Relaxed surfaces of Mn3Ir2RuSi3 (Amm2)

Miller indices refer to the conventional cell with roughly a = 3.5 Å, b = 11.1 Å, c = 6.4 Å. A slab's termination, or an adsorbate's site, needn't be the most stable one. Unless it was free, the lattice is the bulk crystal's, which may come from another functional.

A (102) slab (10 Ir, 15 Mn, 5 Ru and 15 Si atoms, net moment 61.7 μB), relaxed in r2SCAN with the first 15 atoms held:
45
Lattice="7.3139 0 0 -1.1439 7.2238 0 0 0 25.0857" pbc="T T F"
Mn 5.968 3.551 10.552
Mn 2.574 6.45 10.552
Si 5.681 0.938 10.77
Si 0.038 5.758 10.77
Si 2.028 2.374 11.947
Ru 3.6 4.216 11.997
Mn 5.385 6.305 12.398
Ir 1.932 0.029 12.517
Ir -0.274 1.913 12.517
Mn 4.312 1.612 12.921
Mn 0.918 4.511 12.921
Si 5.697 3.82 13.138
Si 2.881 6.224 13.138
Si 0.372 0.436 14.316
Ru 1.945 2.277 14.366
Si 5.172 6.055 7.154
Ru 0.553 0.647 7.506
Mn 2.522 2.953 7.65
Ir 5.188 3.811 7.967
Ir 2.953 5.72 7.967
Mn 5.294 1.084 8.137
Mn 0.242 5.399 8.137
Si 2.765 0.424 8.298
Si -0.014 2.797 8.298
Ru 5.315 6.223 9.617
Si 3.697 4.328 9.661
Mn 0.868 1.017 10.032
Ir 3.585 1.953 10.102
Ir 1.368 3.846 10.102
Mn 3.766 4.41 14.754
Ir 6.41 5.276 14.989
Ir 4.208 7.157 14.989
Mn 6.536 2.544 15.147
Mn 1.49 6.854 15.147
Si 4.026 1.913 15.474
Si 1.26 4.276 15.474
Ru 0.422 0.494 16.714
Ir 4.998 3.532 16.999
Ir 2.707 5.489 16.999
Si 5.046 5.908 17.032
Mn 2.308 2.702 17.308
Mn 4.958 0.882 17.605
Mn 0.095 5.035 17.605
Si 2.555 0.11 17.672
Si -0.291 2.541 17.672

A (131) slab (10 Ir, 15 Mn, 5 Ru and 15 Si atoms, net moment 61.1 μB), relaxed in r2SCAN with the first 14 atoms held:
45
Lattice="7.3139 0 0 -1.2032 7.2442 0 0 0 25.0472" pbc="T T F"
Ir 1.241 1.418 10.702
Si 5.791 6.819 10.751
Si 4.989 2.955 11.934
Si 2.146 5.369 11.937
Mn 3.621 0.714 12.177
Mn 0.179 3.665 12.157
Ir 6.348 1.052 12.55
Ru 0.05 6.411 12.548
Mn 4.682 5.448 12.658
Si 1.336 1.521 13.113
Ir 2.896 3.365 13.064
Si 5.005 0.071 14.299
Si -0.669 4.902 14.296
Mn 1.835 5.612 14.519
Si 6.279 1.649 7.38
Si 0.652 6.448 7.375
Mn -0.637 4.124 7.518
Mn 3.028 7.224 7.491
Mn 1.577 1.822 7.77
Ru 4.278 2.664 8.065
Ir 1.967 4.616 8.082
Si 4.305 5.01 8.112
Ir 5.825 6.837 8.333
Si 3.342 1.066 9.598
Si 0.548 3.433 9.625
Mn 5.815 1.719 9.901
Mn 0.76 6.011 9.925
Ru 5.715 4.458 10.14
Ir 3.465 6.312 10.093
Mn 3.087 3.552 10.304
Mn 5.326 2.677 14.546
Ru 2.912 1.099 14.943
Mn 0.242 0.192 14.987
Ir 0.711 3.031 14.983
Si 3.083 3.508 15.382
Ir 4.661 5.42 15.496
Si 6.616 2.005 16.766
Si 0.951 6.83 16.772
Mn 4.648 0.254 16.904
Mn -0.406 4.572 17.002
Ru 4.514 3.015 17.114
Ir 2.276 4.883 17.08
Mn 1.831 2.121 17.364
Ir 6.038 7.092 17.488
Si 4.493 5.268 17.949

A (140) slab (20 Ir, 30 Mn, 10 Ru and 30 Si atoms, net moment 124.6 μB), relaxed in r2SCAN:
90
Lattice="6.4666 0 0 0 17.8173 0 0 0 25.2816" pbc="T T F"
Ru 1.689 0.194 7.465
Mn 1.104 15.16 7.757
Si 3.232 3.89 7.974
Mn 4.327 6.215 8.068
Si 0.021 12.862 8.103
Si 3.272 10.441 8.169
Si 6.341 1.395 8.34
Mn 3.842 1.35 8.45
Ir 5.526 3.646 8.353
Mn 0.6 10.305 8.365
Ir 5.596 16.928 8.38
Ir 2.31 12.631 8.463
Si 3.229 16.613 8.499
Ir 2.437 8.224 8.621
Mn 4.513 14.33 8.632
Mn 1.518 5.56 8.746
Si 0.12 7.779 8.662
Ru 1.68 2.686 9.322
Ru 4.922 11.683 9.438
Mn 4.684 8.952 9.819
Si 6.457 15.46 10.022
Mn 1.357 17.758 10.051
Ir 2.39 15.127 10.232
Si 3.258 6.702 10.273
Si 0.101 4.214 10.372
Mn 3.844 4.175 10.447
Ir 5.647 6.459 10.522
Ir 2.397 10.531 10.467
Ir 5.61 1.958 10.64
Mn 0.643 12.898 10.632
Si 3.207 12.858 10.641
Mn 4.594 17.165 10.79
Si 3.214 1.611 10.87
Si 0.001 10.461 10.868
Mn 1.28 8.151 11.01
Ru 4.932 14.351 11.52
Ru 1.681 5.521 11.678
Mn 1.33 2.762 12.138
Si 3.257 9.251 12.249
Si 0.011 0.423 12.254
Mn 4.622 11.532 12.282
Si 3.178 15.844 12.402
Ir 5.615 8.906 12.499
Mn 0.63 15.78 12.47
Ir 5.608 4.385 12.58
Ir 2.375 0.298 12.702
Mn 3.863 6.72 12.811
Ir 2.381 13.595 12.783
Si 6.411 6.657 12.879
Si 3.244 4.261 13.027
Mn 1.388 10.969 12.999
Si 0.024 13.25 13.033
Mn 4.564 1.921 13.143
Ru 4.915 16.98 13.604
Ru 1.699 8.15 13.762
Mn 4.513 14.349 14.271
Si 6.447 3.073 14.412
Si 3.235 12.039 14.414
Mn 1.361 5.336 14.492
Ir 2.377 2.725 14.641
Mn 3.876 9.602 14.65
Si 6.44 9.642 14.64
Mn 0.611 0.509 14.835
Ir 5.63 11.97 14.815
Ir 2.413 16.041 14.759
Si 3.334 0.469 14.91
Ir 5.623 7.374 15.049
Si 0.025 15.799 15.008
Mn 4.59 4.743 15.23
Si 3.223 7.041 15.26
Mn 1.451 13.548 15.462
Ru 1.689 10.818 15.843
Ru 4.913 1.998 15.96
Mn 4.752 16.941 16.536
Mn 1.28 8.17 16.649
Si 3.354 14.722 16.62
Ir 5.67 14.277 16.66
Mn 0.609 3.333 16.832
Si 6.462 5.887 16.783
Ir 5.543 9.869 16.818
Ir 2.293 1.038 16.928
Si 3.108 3.289 16.942
Ir 2.363 5.573 16.901
Mn 3.833 12.196 16.916
Si 0.039 12.059 17.113
Si 3.255 9.638 17.179
Mn 1.094 16.286 17.213
Si 6.465 0.793 17.308
Mn 4.337 7.341 17.525
Ru 4.923 4.489 17.816

A (122) slab (10 Ir, 15 Mn, 5 Ru and 15 Si atoms, net moment 62 μB), relaxed in r2SCAN with the first 16 atoms held:
45
Lattice="6.433 0 0 3.1828 8.9268 0 0 0 24.6386" pbc="T T F"
Ir 4.079 2.839 10.432
Si 3.247 0.572 10.476
Mn 5.844 0.555 10.497
Ru 7.276 7.23 10.522
Si 3.226 6.97 10.847
Mn 1.931 4.702 10.891
Ir 1.571 1.926 11.568
Mn 5.168 8.077 12.246
Si 6.459 5.804 12.297
Ir 4.079 5.552 12.611
Ru 4.093 1.016 12.701
Si 3.247 3.285 12.655
Mn 5.844 3.268 12.676
Si 6.477 0.756 13.026
Mn 8.364 7.415 13.07
Ir 8.004 4.639 13.748
Ir 4.825 5.338 7.512
Mn 5.451 2.787 7.845
Si 6.458 0.449 7.984
Si 6.481 6.926 8.139
Mn 2.654 6.797 8.323
Ir 4.161 0.202 8.357
Si 3.18 4.176 8.584
Ru 7.329 4.686 8.571
Mn 1.838 1.967 8.717
Ir 4.764 8.149 9.34
Mn 5.168 5.413 10.057
Si 6.461 3.123 10.154
Mn 2.022 1.862 14.388
Si 6.476 8.491 14.449
Si 3.246 6.032 14.823
Mn 5.81 6.004 14.793
Ir 4.087 8.36 14.835
Ru 4.077 3.74 14.907
Si 6.458 3.43 15.118
Mn 5.084 1.173 15.402
Ir 8.01 7.382 15.972
Mn 1.866 4.567 16.566
Ir 0.864 1.899 16.741
Si 3.193 2.333 16.713
Ru 4.144 6.402 16.957
Mn 5.865 8.731 16.972
Si 3.257 8.626 17.153
Mn 5.443 3.826 17.326
Si 6.45 6.16 17.265
